Relaxed structures: Sn(100) on TaN(10−10) (tungsten carbide structure)

The metal film is strained to fit the substrate, and the learned potential PET-MAD placed it. DFT then relaxed the substrate's upper half and the film's two nearest planes, with the rest of the film rigid.

The strained film alone (32 Sn atoms), relaxed in r2SCAN+rVV10:
32
Lattice="-2.9298 -5.76 0 11.7193 -2.88 0 0 0 30.9069" pbc="T T F"
Sn 3.88 -7.103 16.527
Sn 2.092 -4.58 16.51
Sn -1.03 -4.251 16.508
Sn 5.389 -4.228 16.535
Sn 3.526 -1.692 16.502
Sn 0.418 -1.366 16.506
Sn 8.237 -5.346 16.793
Sn 9.668 -2.474 16.792
Sn -1.163 -4.615 19.425
Sn 2.245 -4.125 19.439
Sn 6.725 -1.759 19.448
Sn 0.308 -1.736 19.41
Sn 3.712 -1.247 19.448
Sn 7.582 -6.653 19.473
Sn 5.256 -4.649 19.453
Sn 9.044 -3.765 19.485
Sn 7.114 -7.567 22.393
Sn 4.184 -6.847 22.393
Sn 1.987 -4.687 22.393
Sn 8.579 -4.687 22.393
Sn -0.943 -3.967 22.393
Sn 5.649 -3.967 22.393
Sn 3.452 -1.807 22.393
Sn 0.522 -1.087 22.393
Sn 7.48 -6.847 25.327
Sn -1.309 -4.687 25.327
Sn 5.283 -4.687 25.327
Sn 2.353 -3.967 25.327
Sn 8.945 -3.967 25.327
Sn 0.156 -1.807 25.327
Sn 6.748 -1.807 25.327
Sn 3.818 -1.087 25.327

The substrate's slab alone (36 N and 36 Ta atoms), relaxed in r2SCAN+rVV10:
72
Lattice="-2.9298 -5.76 0 11.7193 -2.88 0 0 0 30.9069" pbc="T T F"
N -0.025 -5.778 5.5
N 2.905 -5.778 5.5
N 5.835 -5.778 5.5
N 8.764 -5.778 5.5
N -0.025 -2.898 5.5
N 2.905 -2.898 5.5
N 5.835 -2.898 5.5
N 8.764 -2.898 5.5
N 11.694 -2.898 5.5
Ta 4.371 -7.217 5.958
Ta 7.301 -7.217 5.958
Ta -1.488 -4.337 5.958
Ta 1.441 -4.337 5.958
Ta 4.371 -4.337 5.958
Ta 7.301 -4.337 5.958
Ta 10.231 -4.337 5.958
Ta 1.441 -1.457 5.958
Ta 4.371 -1.457 5.958
Ta 0 -5.761 8.303
Ta 2.93 -5.761 8.303
Ta 5.86 -5.761 8.303
Ta 8.79 -5.761 8.303
Ta 0 -2.881 8.303
Ta 2.93 -2.881 8.303
Ta 5.86 -2.881 8.303
Ta 8.79 -2.881 8.303
Ta 0 -0.001 8.303
N 4.395 -7.2 9.175
N 7.325 -7.2 9.175
N -1.465 -4.32 9.175
N 1.465 -4.32 9.175
N 4.395 -4.32 9.175
N 7.325 -4.32 9.175
N 10.254 -4.32 9.175
N 1.465 -1.44 9.175
N 4.395 -1.44 9.175
Ta -1.465 -5.76 10.866
Ta 1.465 -5.76 10.866
Ta 4.395 -5.76 10.866
Ta 7.325 -5.76 10.866
Ta -1.465 -2.88 10.866
Ta 1.465 -2.88 10.866
Ta 4.395 -2.88 10.866
Ta 7.325 -2.88 10.866
Ta 10.254 -2.88 10.866
N 5.86 -7.2 11.704
N 8.79 -7.2 11.704
N 0 -4.32 11.704
N 2.93 -4.32 11.704
N 5.86 -4.32 11.704
N 8.79 -4.32 11.704
N 0 -1.44 11.704
N 2.93 -1.44 11.704
N 5.86 -1.44 11.704
Ta 0 -5.761 13.458
Ta 2.93 -5.761 13.458
Ta 5.86 -5.761 13.458
Ta 8.79 -5.761 13.458
Ta 0 -2.881 13.458
Ta 2.93 -2.881 13.458
Ta 5.86 -2.881 13.458
Ta 8.79 -2.881 13.458
Ta 0 -0.001 13.458
N 4.395 -7.201 14.061
N 7.325 -7.201 14.061
N -1.465 -4.321 14.061
N 1.465 -4.321 14.061
N 4.395 -4.321 14.061
N 7.325 -4.321 14.061
N 10.254 -4.321 14.061
N 1.465 -1.441 14.061
N 4.395 -1.44 14.061

The strained film alone (32 Sn atoms), relaxed in r2SCAN+rVV10:
32
Lattice="-2.9298 -5.76 0 11.7193 -2.88 0 0 0 30.9069" pbc="T T F"
Sn 6.827 -7.079 16.492
Sn -2.127 -5.279 16.495
Sn 4.465 -5.28 16.495
Sn 1.7 -4.199 16.492
Sn 8.292 -4.199 16.492
Sn -0.662 -2.4 16.495
Sn 5.93 -2.4 16.495
Sn 3.165 -1.319 16.492
Sn 3.759 -6.656 19.189
Sn 0.934 -5.705 19.184
Sn 7.526 -5.705 19.184
Sn -1.368 -3.776 19.189
Sn 5.224 -3.776 19.189
Sn 2.399 -2.825 19.184
Sn 8.991 -2.825 19.184
Sn 0.097 -0.896 19.189
Sn 0.521 -6.531 22.118
Sn 7.113 -6.531 22.118
Sn -2.409 -5.811 22.118
Sn 4.183 -5.811 22.118
Sn 1.985 -3.651 22.118
Sn 8.578 -3.651 22.118
Sn -0.944 -2.931 22.118
Sn 5.648 -2.931 22.118
Sn 3.817 -6.531 25.052
Sn 0.887 -5.811 25.052
Sn 7.479 -5.811 25.052
Sn -1.311 -3.651 25.052
Sn 5.282 -3.651 25.052
Sn 2.352 -2.931 25.052
Sn 8.944 -2.931 25.052
Sn 0.154 -0.771 25.052
